Relaxed surfaces of Zr2GeTe (P63/mmc)

Miller indices refer to the conventional cell with roughly a = 3.9 Å, c = 13.7 Å. A slab's termination, or an adsorbate's site, needn't be the most stable one. Unless it was free, the lattice is the bulk crystal's, which may come from another functional.

A (0001) slab with S added as an adsorbate (Ge8STe8Zr16), relaxed in RPBE with the first 18 atoms held:
33
Lattice="3.9859 6.9038 0 -3.9859 6.9038 0 0 0 28.5186" pbc="T T F"
Te -1.993 5.89 6.187
Te 1.993 5.89 6.187
Zr 0 4.879 8.158
Zr 0 11.783 8.158
Zr -1.993 7.753 8.358
Zr 1.993 7.753 8.358
Ge -1.993 10.281 9.357
Ge 1.993 10.281 9.357
Ge 0 0.019 9.875
Ge 0 6.923 9.875
Zr 0 2.496 11.006
Zr 0 9.399 11.006
Zr -1.993 5.526 11.08
Zr 1.993 5.526 11.08
Te -1.993 8.032 12.905
Te 1.993 8.032 12.905
Te 0 4.58 13.114
Te 0 11.484 13.114
Zr -0.093 2.199 14.962
Zr -1.993 5.74 15.034
Zr 1.992 5.879 14.962
Zr 0.094 9.102 14.962
Ge -1.992 10.341 16.143
Ge -3.943 6.869 16.51
Ge -0.044 6.869 16.511
Ge 1.993 10.352 16.524
Zr -1.993 8.294 17.842
Zr 0.27 4.481 17.855
Zr -0.27 11.385 17.855
Zr 1.993 7.922 18.022
S 1.993 5.678 19.341
Te 0.012 2.305 19.799
Te -0.012 9.209 19.799

A (10-10) slab with H added as an adsorbate (Ge12HTe12Zr24), relaxed in RPBE with the first 26 atoms held:
49
Lattice="7.9718 0 0 0 13.5186 0 0 0 26.5063" pbc="T T F"
Te 1.993 10.139 6.314
Te 5.979 10.139 6.314
Zr 0 8.35 7.741
Zr 3.986 8.35 7.741
Zr 0 11.928 7.741
Zr 3.986 11.928 7.741
Ge 1.993 0.105 8.392
Ge 5.979 0.105 8.392
Ge 1.993 6.654 8.392
Ge 5.979 6.654 8.392
Zr 0 1.33 9.765
Zr 3.986 1.33 9.765
Zr 0 5.429 9.765
Zr 3.986 5.429 9.765
Te 0 10.139 9.942
Te 3.986 10.139 9.942
Te 1.993 3.38 10.72
Te 5.979 3.38 10.72
Zr 1.993 8.151 10.887
Zr 5.979 8.151 10.887
Zr 1.993 12.127 10.887
Zr 5.979 12.127 10.887
Ge 0 0 12.003
Ge 3.986 0 12.003
Ge 0 6.759 12.003
Ge 3.986 6.759 12.003
Zr 1.986 1.389 13.113
Zr 5.986 1.389 13.113
Zr 1.986 5.37 13.112
Zr 5.986 5.37 13.112
Te 2.052 10.139 13.168
Te 5.92 10.139 13.168
Te 3.986 3.38 14.048
Te 0 3.38 14.053
Zr 3.986 8.1 14.229
Zr 3.986 12.177 14.228
Zr 0 8.28 14.297
Zr 0 11.997 14.297
H 0 10.139 15.354
Ge 1.984 6.905 15.601
Ge 5.987 6.905 15.601
Ge 1.984 13.373 15.601
Ge 5.987 13.373 15.601
Zr 0 1.571 16.233
Zr 3.986 1.569 16.227
Zr 0 5.188 16.233
Zr 3.986 5.189 16.227
Te 1.994 3.379 17.646
Te 5.978 3.379 17.646

A (10-10) slab with H added as an adsorbate (Ge12HTe12Zr24), relaxed in RPBE with the first 26 atoms held:
49
Lattice="7.9718 0 0 0 13.5186 0 0 0 26.5063" pbc="T T F"
Te 1.993 10.139 6.314
Te 5.979 10.139 6.314
Zr 0 8.35 7.741
Zr 3.986 8.35 7.741
Zr 0 11.928 7.741
Zr 3.986 11.928 7.741
Ge 1.993 0.105 8.392
Ge 5.979 0.105 8.392
Ge 1.993 6.654 8.392
Ge 5.979 6.654 8.392
Zr 0 1.33 9.765
Zr 3.986 1.33 9.765
Zr 0 5.429 9.765
Zr 3.986 5.429 9.765
Te 0 10.139 9.942
Te 3.986 10.139 9.942
Te 1.993 3.38 10.72
Te 5.979 3.38 10.72
Zr 1.993 8.151 10.887
Zr 5.979 8.151 10.887
Zr 1.993 12.127 10.887
Zr 5.979 12.127 10.887
Ge 0 0 12.003
Ge 3.986 0 12.003
Ge 0 6.759 12.003
Ge 3.986 6.759 12.003
Zr 1.995 1.41 13.083
Zr 5.977 1.41 13.083
Zr 1.98 5.349 13.117
Zr 5.992 5.349 13.117
Te 1.993 10.15 13.292
Te 5.979 10.15 13.292
Te 0 3.365 14.117
Te 3.986 3.374 14.07
Zr 0 8.091 14.238
Zr 3.986 8.09 14.24
Zr 3.986 12.2 14.237
Zr 0 12.203 14.252
Ge 1.984 6.856 15.599
Ge 5.988 6.856 15.599
Ge 2 13.461 15.595
Ge 5.971 13.461 15.595
Zr 3.986 1.625 16.304
Zr 0 5.146 16.301
Zr 3.986 5.178 16.264
Zr 0 1.535 16.527
Te 2.034 3.437 17.743
Te 5.937 3.437 17.743
H 0 0.839 18.27

A (10-10) slab with S added as an adsorbate (Ge12STe12Zr24), relaxed in RPBE with the first 26 atoms held:
49
Lattice="7.9718 0 0 0 13.5186 0 0 0 26.5063" pbc="T T F"
Te 1.993 10.139 6.314
Te 5.979 10.139 6.314
Zr 0 8.35 7.741
Zr 3.986 8.35 7.741
Zr 0 11.928 7.741
Zr 3.986 11.928 7.741
Ge 1.993 0.105 8.392
Ge 5.979 0.105 8.392
Ge 1.993 6.654 8.392
Ge 5.979 6.654 8.392
Zr 0 1.33 9.765
Zr 3.986 1.33 9.765
Zr 0 5.429 9.765
Zr 3.986 5.429 9.765
Te 0 10.139 9.942
Te 3.986 10.139 9.942
Te 1.993 3.38 10.72
Te 5.979 3.38 10.72
Zr 1.993 8.151 10.887
Zr 5.979 8.151 10.887
Zr 1.993 12.127 10.887
Zr 5.979 12.127 10.887
Ge 0 0 12.003
Ge 3.986 0 12.003
Ge 0 6.759 12.003
Ge 3.986 6.759 12.003
Zr 1.985 1.404 13.092
Zr 5.987 1.404 13.092
Zr 1.985 5.356 13.092
Zr 5.987 5.356 13.092
Te 2.062 10.139 13.18
Te 5.91 10.139 13.18
Te 3.986 3.38 14.047
Te 0 3.38 14.052
Zr 3.986 8.083 14.232
Zr 3.986 12.195 14.232
Zr 0 8.315 14.427
Zr 0 11.963 14.427
Ge 2.001 6.844 15.593
Ge 5.971 6.844 15.593
Ge 2.001 13.434 15.593
Ge 5.971 13.434 15.593
S 0 10.139 16.146
Zr 0 1.602 16.26
Zr 3.986 1.606 16.259
Zr 0 5.157 16.26
Zr 3.986 5.153 16.259
Te 1.992 3.38 17.702
Te 5.98 3.38 17.702

A (10-10) slab with S added as an adsorbate (Ge12STe12Zr24), relaxed in RPBE with the first 26 atoms held:
49
Lattice="7.9718 0 0 0 13.5186 0 0 0 26.5063" pbc="T T F"
Te 1.993 10.139 6.314
Te 5.979 10.139 6.314
Zr 0 8.35 7.741
Zr 3.986 8.35 7.741
Zr 0 11.928 7.741
Zr 3.986 11.928 7.741
Ge 1.993 0.105 8.392
Ge 5.979 0.105 8.392
Ge 1.993 6.654 8.392
Ge 5.979 6.654 8.392
Zr 0 1.33 9.765
Zr 3.986 1.33 9.765
Zr 0 5.429 9.765
Zr 3.986 5.429 9.765
Te 0 10.139 9.942
Te 3.986 10.139 9.942
Te 1.993 3.38 10.72
Te 5.979 3.38 10.72
Zr 1.993 8.151 10.887
Zr 5.979 8.151 10.887
Zr 1.993 12.127 10.887
Zr 5.979 12.127 10.887
Ge 0 0 12.003
Ge 3.986 0 12.003
Ge 0 6.759 12.003
Ge 3.986 6.759 12.003
Zr 5.979 1.409 13.082
Zr 5.979 5.345 13.145
Zr 1.993 5.351 13.111
Zr 1.993 1.387 13.191
Te 5.979 10.096 13.247
Te 1.993 10.177 13.273
Te 0.016 3.36 14.135
Te 3.97 3.36 14.135
Zr 0.04 8.114 14.222
Zr 3.946 8.114 14.222
Zr 4.161 12.182 14.225
Zr 7.797 12.182 14.225
Ge 1.993 13.179 15.445
Ge 1.993 6.857 15.587
Ge 5.979 6.952 15.59
Ge 5.979 0.056 15.671
Zr 4.05 5.218 16.263
Zr 7.908 5.218 16.263
Zr 0.18 1.581 16.452
Zr 3.806 1.581 16.452
S 1.993 0.246 17.723
Te 5.979 3.358 17.692
Te 1.993 3.708 17.776

A (10-10) slab with S added as an adsorbate (Ge12STe12Zr24), relaxed in RPBE with the first 26 atoms held:
49
Lattice="7.9718 0 0 0 13.5186 0 0 0 26.5063" pbc="T T F"
Te 1.993 10.139 6.314
Te 5.979 10.139 6.314
Zr 0 8.35 7.741
Zr 3.986 8.35 7.741
Zr 0 11.928 7.741
Zr 3.986 11.928 7.741
Ge 1.993 0.105 8.392
Ge 5.979 0.105 8.392
Ge 1.993 6.654 8.392
Ge 5.979 6.654 8.392
Zr 0 1.33 9.765
Zr 3.986 1.33 9.765
Zr 0 5.429 9.765
Zr 3.986 5.429 9.765
Te 0 10.139 9.942
Te 3.986 10.139 9.942
Te 1.993 3.38 10.72
Te 5.979 3.38 10.72
Zr 1.993 8.151 10.887
Zr 5.979 8.151 10.887
Zr 1.993 12.127 10.887
Zr 5.979 12.127 10.887
Ge 0 0 12.003
Ge 3.986 0 12.003
Ge 0 6.759 12.003
Ge 3.986 6.759 12.003
Zr 1.998 1.426 13.047
Zr 5.973 1.426 13.047
Zr 1.969 5.328 13.118
Zr 6.003 5.328 13.118
Te 1.997 10.155 13.3
Te 5.975 10.155 13.3
Te 3.986 3.366 14.081
Te 0 3.339 14.187
Zr 0 8.09 14.24
Zr 3.986 8.087 14.243
Zr 0 12.208 14.259
Zr 3.986 12.219 14.252
Ge 1.999 0 15.554
Ge 5.972 0 15.554
Ge 1.98 6.851 15.599
Ge 5.992 6.851 15.599
Zr 3.986 1.622 16.33
Zr 0 5.146 16.326
Zr 3.986 5.179 16.269
Zr 0 1.388 16.93
Te 2.052 3.474 17.788
Te 5.92 3.474 17.788
S 0 0.175 18.822
